Relaxed point defects in TeInGaO6 (P321)

Each is one defect in a periodic cell, named by the atoms that it adds and removes. Nearby atoms may have rearranged, and its site needn't be the most stable one. Unless it was free, the lattice is the bulk crystal's, which may come from another functional.

In in place of one O atom (Ga9In10O53Te9, charge +2, atomic moments summing to 0.9 μB), loosely relaxed in r2SCAN:
81
Lattice="8.6647 0 -4.7122 -4.3324 7.5039 -4.7122 4.3324 7.5039 4.7122" pbc="T T T"
Ga 5.512 9.652 -7.535
Ga 5.66 5.29 -7.076
Ga 1.764 7.528 -7.142
O 1.373 9.154 -6.092
O 4.371 4.15 -6.029
O 7.179 4.486 -6.004
O 0.305 6.581 -6.022
O 7.227 9.133 -6.048
O 4.315 9.123 -5.892
O 3.005 6.685 -5.848
O 5.748 6.777 -5.781
In 5.76 10.349 -4.941
In -1.082 7.465 -4.781
In 7.031 2.796 -4.743
In 2.747 4.765 -4.711
In 7.577 7.353 -4.667
Te 4.316 7.477 -4.731
In 2.523 10.235 -4.712
In 7.243 12.457 -4.667
O 7.392 0.851 -3.668
O -2.853 8.159 -3.75
O 2.977 8.361 -3.682
O 5.714 8.438 -3.715
O 4.301 5.96 -3.608
O 8.685 13.521 -3.642
O 2.824 3.073 -3.466
O 8.637 3.381 -3.458
O 0.239 8.469 -3.456
O 8.885 8.486 -3.454
O 5.558 3.536 -3.425
O -1.392 5.807 -3.406
O 1.4 5.855 -3.409
O 4.324 10.848 -3.384
O 1.139 11.047 -3.431
O 5.722 13.331 -3.39
O 7.268 5.77 -3.278
O 7.152 10.665 -3.307
Ga 1.303 2.264 -2.405
Te 4.313 2.505 -2.414
Te 0.014 5.01 -2.366
Ga 1.75 7.516 -2.363
Ga 10.374 7.525 -2.407
Te -0.034 10 -2.357
Ga 1.289 12.763 -2.393
Ga 5.616 5.248 -2.297
Te 8.686 10.028 -2.346
Te 4.329 12.518 -2.332
Te 8.694 5.001 -2.21
Ga 5.629 9.716 -2.084
O 2.924 1.694 -1.369
O 1.387 9.194 -1.36
O 10.093 9.211 -1.367
O 1.255 4.001 -1.326
O 4.311 4.098 -1.332
O 0.278 6.593 -1.322
O 8.921 6.705 -1.278
O 7.286 9.224 -1.281
O 5.546 11.5 -1.261
O 0.029 11.61 -1.312
O 2.833 11.924 -1.317
O 7.077 4.421 -1.199
O 11.67 6.714 -1.154
O 1.406 14.249 -1.166
O -0.011 1.643 -1.112
O 2.977 6.687 -1.1
O 5.701 6.809 -1.112
O 4.215 9.086 -1.067
In 2.699 4.783 -0.016
Te 4.305 7.497 0.014
In 7.501 7.496 0.024
In 2.698 10.28 0.019
O 4.273 5.911 1.069
O 5.709 8.267 1.066
O 2.967 8.352 1.086
O 8.945 8.442 1.242
O 7.264 5.787 1.326
O 1.369 5.874 1.31
O 4.337 10.9 1.312
O 1.203 11.066 1.275
O 2.754 3.131 1.366
Te 4.365 7.545 4.59

In in place of one O atom (Ga9In10O53Te9, charge +4, atomic moments summing to 0.7 μB), loosely relaxed in r2SCAN:
81
Lattice="8.6647 0 -4.7122 -4.3324 7.5039 -4.7122 4.3324 7.5039 4.7122" pbc="T T T"
Ga 5.559 9.625 -7.49
Ga 1.777 7.523 -7.168
Ga 5.686 5.288 -7.041
O 4.342 4.135 -6.06
O 0.329 6.574 -6.06
O 1.382 9.148 -6.115
O 7.146 9.223 -6.052
O 7.182 4.473 -5.991
O 3 6.685 -5.864
O 4.315 9.148 -5.897
O 5.739 6.8 -5.774
In 5.72 10.3 -4.853
In -1.055 7.451 -4.797
In 7.03 2.784 -4.747
In 2.711 4.763 -4.727
In 7.553 7.427 -4.731
Te 4.289 7.472 -4.732
In 2.491 10.222 -4.723
In 7.386 12.456 -4.541
O -2.817 8.205 -3.797
O 7.428 0.891 -3.655
O 2.959 8.365 -3.685
O 5.69 8.426 -3.688
O 4.263 5.953 -3.622
O 8.75 13.594 -3.577
O 2.837 3.081 -3.474
O 5.586 3.551 -3.424
O -1.386 5.811 -3.39
O 1.393 5.867 -3.405
O 8.871 8.434 -3.428
O 0.218 8.476 -3.433
O 7.153 10.671 -3.381
O 4.298 10.85 -3.422
O 1.153 11.068 -3.416
O 5.747 13.282 -3.433
O 8.68 3.436 -3.339
O 7.198 5.821 -3.339
Ga 1.313 2.266 -2.413
Te 4.327 2.495 -2.439
Te 0.021 5.01 -2.362
Ga 10.419 7.511 -2.37
Te -0.036 10.027 -2.368
Te 8.697 10.009 -2.361
Te 4.327 12.514 -2.354
Ga 1.292 12.785 -2.389
Te 8.594 5.081 -2.327
Ga 5.545 5.277 -2.325
Ga 1.739 7.523 -2.346
Ga 5.599 9.668 -2.046
O 2.943 1.687 -1.392
O 10.081 9.184 -1.363
O 1.252 3.995 -1.311
O 4.371 4.079 -1.322
O 0.28 6.587 -1.294
O 1.336 9.205 -1.327
O 7.284 9.212 -1.318
O 5.542 11.47 -1.301
O -0.028 11.633 -1.316
O 2.836 11.923 -1.329
O 7.197 4.426 -1.22
O 8.935 6.6 -1.247
O 1.411 14.255 -1.166
O -0.025 1.659 -1.124
O 2.967 6.669 -1.091
O 11.666 6.691 -1.091
O 5.698 6.789 -1.108
O 4.173 9.06 -1.066
In 2.74 4.75 -0.052
Te 4.29 7.481 0.027
In 7.489 7.499 0.037
In 2.705 10.286 0.027
O 5.703 8.27 1.05
O 4.255 5.904 1.085
O 2.952 8.335 1.095
O 8.971 8.437 1.205
O 7.266 5.784 1.309
O 4.349 10.906 1.306
O 1.18 11.064 1.253
O 2.758 3.147 1.357
O 1.391 5.792 1.389
Te 4.386 7.57 4.59

In in place of one Te atom (Ga9In10O54Te8, charge -3), loosely relaxed in r2SCAN:
81
Lattice="8.6647 0 -4.7122 -4.3324 7.5039 -4.7122 4.3324 7.5039 4.7122" pbc="T T T"
Ga 5.622 5.281 -7.075
Ga 1.725 7.509 -7.065
Ga 5.605 9.78 -7.057
O 7.296 9.103 -6.086
O 4.352 4.146 -6.049
O 7.163 4.434 -6.015
O 0.251 6.58 -5.956
O 1.354 9.178 -6.041
O 5.648 11.307 -5.896
O 2.951 6.665 -5.787
O 5.687 6.76 -5.821
O 4.219 9.034 -5.836
In 2.767 10.307 -4.763
In 7.019 12.249 -4.763
In 7.13 2.789 -4.651
In 2.76 4.744 -4.698
In 7.516 7.437 -4.651
In -1.157 7.521 -4.698
Te 4.313 7.507 -4.713
O 7.271 0.769 -3.664
O 5.697 8.323 -3.665
O 4.239 5.943 -3.61
O -2.935 8.203 -3.609
O 2.971 8.355 -3.632
O 8.607 13.402 -3.632
O 8.744 3.214 -3.464
O 5.516 3.491 -3.455
O 7.077 5.825 -3.465
O 8.932 8.484 -3.454
O 2.803 3.051 -3.446
O -1.4 5.802 -3.375
O 1.393 5.814 -3.375
O 0.287 8.405 -3.446
O 7.18 10.611 -3.395
O 1.267 10.986 -3.395
O 4.33 10.889 -3.32
O 5.733 13.311 -3.32
Ga 1.279 2.227 -2.362
Te 4.302 2.508 -2.378
Ga 1.763 7.497 -2.363
Ga 5.641 9.756 -2.352
Te 0.009 9.974 -2.377
Te 8.686 10.026 -2.378
Ga 1.298 12.746 -2.352
Te 0.001 5.002 -2.321
In 8.665 5.002 -2.328
Ga 5.667 5.262 -2.346
Ga 10.39 7.467 -2.346
Te 4.332 12.506 -2.296
O 4.236 4.137 -1.374
O 10.13 9.271 -1.374
O 2.898 1.695 -1.336
O 1.245 3.986 -1.303
O 0.257 6.588 -1.304
O 1.416 9.165 -1.337
O 7.271 9.245 -1.327
O 0.039 11.591 -1.327
O 6.97 4.463 -1.184
O 9.046 6.74 -1.184
O 5.574 11.5 -1.244
O 2.84 11.934 -1.244
O -0.033 1.545 -1.108
O 11.728 6.64 -1.125
O 3.011 6.702 -1.108
O 5.715 6.834 -1.125
O 4.297 9.119 -1.074
O 1.417 14.23 -1.074
In 7.543 7.456 -0.052
Te 4.346 7.518 -0.002
In 2.729 10.245 0.013
Te 0.006 14.989 -0.001
In 2.684 4.778 0.061
O 4.36 5.911 1.048
O 5.751 8.255 1.081
O 3.028 8.364 1.103
O 1.508 5.964 1.247
O 2.883 3.03 1.259
O 8.881 8.415 1.317
O 4.338 10.892 1.338
O 1.241 11.052 1.266
O 7.266 5.813 1.392

In in place of one Te atom (Ga9In10O54Te8, charge -2, atomic moments summing to 0.9 μB), loosely relaxed in r2SCAN:
81
Lattice="8.6647 0 -4.7122 -4.3324 7.5039 -4.7122 4.3324 7.5039 4.7122" pbc="T T T"
Ga 5.624 5.277 -7.071
Ga 1.733 7.506 -7.068
Ga 5.615 9.751 -7.063
O 4.348 4.139 -6.051
O 7.289 9.126 -6.08
O 7.164 4.435 -6.001
O 0.255 6.579 -5.971
O 1.363 9.177 -6.045
O 5.638 11.323 -5.907
O 2.959 6.665 -5.789
O 5.697 6.755 -5.808
O 4.234 9.044 -5.828
In 2.757 10.288 -4.75
In 7.112 2.777 -4.664
In 2.749 4.743 -4.702
In -1.149 7.511 -4.704
Te 4.315 7.504 -4.711
In 7.515 7.461 -4.665
In 7.043 12.252 -4.748
O 7.283 0.78 -3.658
O 5.701 8.309 -3.658
O 4.243 5.937 -3.61
O -2.931 8.206 -3.611
O 2.973 8.35 -3.63
O 8.612 13.407 -3.628
O 2.81 3.053 -3.443
O 8.74 3.225 -3.449
O 5.531 3.497 -3.446
O -1.4 5.8 -3.369
O 1.392 5.816 -3.37
O 7.088 5.825 -3.448
O 0.282 8.41 -3.442
O 8.929 8.468 -3.446
O 7.174 10.601 -3.407
O 1.261 10.997 -3.408
O 4.335 10.889 -3.342
O 5.73 13.315 -3.341
Ga 1.282 2.23 -2.359
Te 4.31 2.503 -2.382
Ga 1.76 7.498 -2.359
Ga 5.634 9.751 -2.355
Te 0.009 9.984 -2.381
Te 8.679 10.022 -2.381
Ga 1.297 12.755 -2.355
Te 0.001 5.002 -2.316
In 8.663 5.002 -2.334
Ga 5.636 5.265 -2.345
Ga 10.407 7.49 -2.346
Te 4.332 12.505 -2.312
O 4.257 4.131 -1.368
O 10.115 9.255 -1.368
O 2.906 1.696 -1.338
O 1.243 3.986 -1.291
O 0.258 6.587 -1.29
O 1.411 9.172 -1.339
O 7.266 9.239 -1.332
O 5.571 11.497 -1.258
O 0.035 11.599 -1.332
O 2.839 11.937 -1.258
O 6.987 4.462 -1.195
O 9.034 6.725 -1.195
O -0.034 1.554 -1.096
O 11.712 6.647 -1.116
O 3.002 6.695 -1.096
O 5.715 6.819 -1.116
O 4.293 9.113 -1.076
O 1.413 14.235 -1.076
In 2.703 4.768 0.047
Te 4.342 7.518 0
In 7.531 7.475 -0.038
In 2.734 10.255 0.009
Te 0.008 14.99 0.001
O 4.346 5.915 1.054
O 5.744 8.257 1.083
O 3.021 8.364 1.102
O 2.87 3.04 1.268
O 1.503 5.954 1.265
O 8.893 8.415 1.304
O 4.339 10.893 1.344
O 1.239 11.046 1.269
O 7.263 5.809 1.372
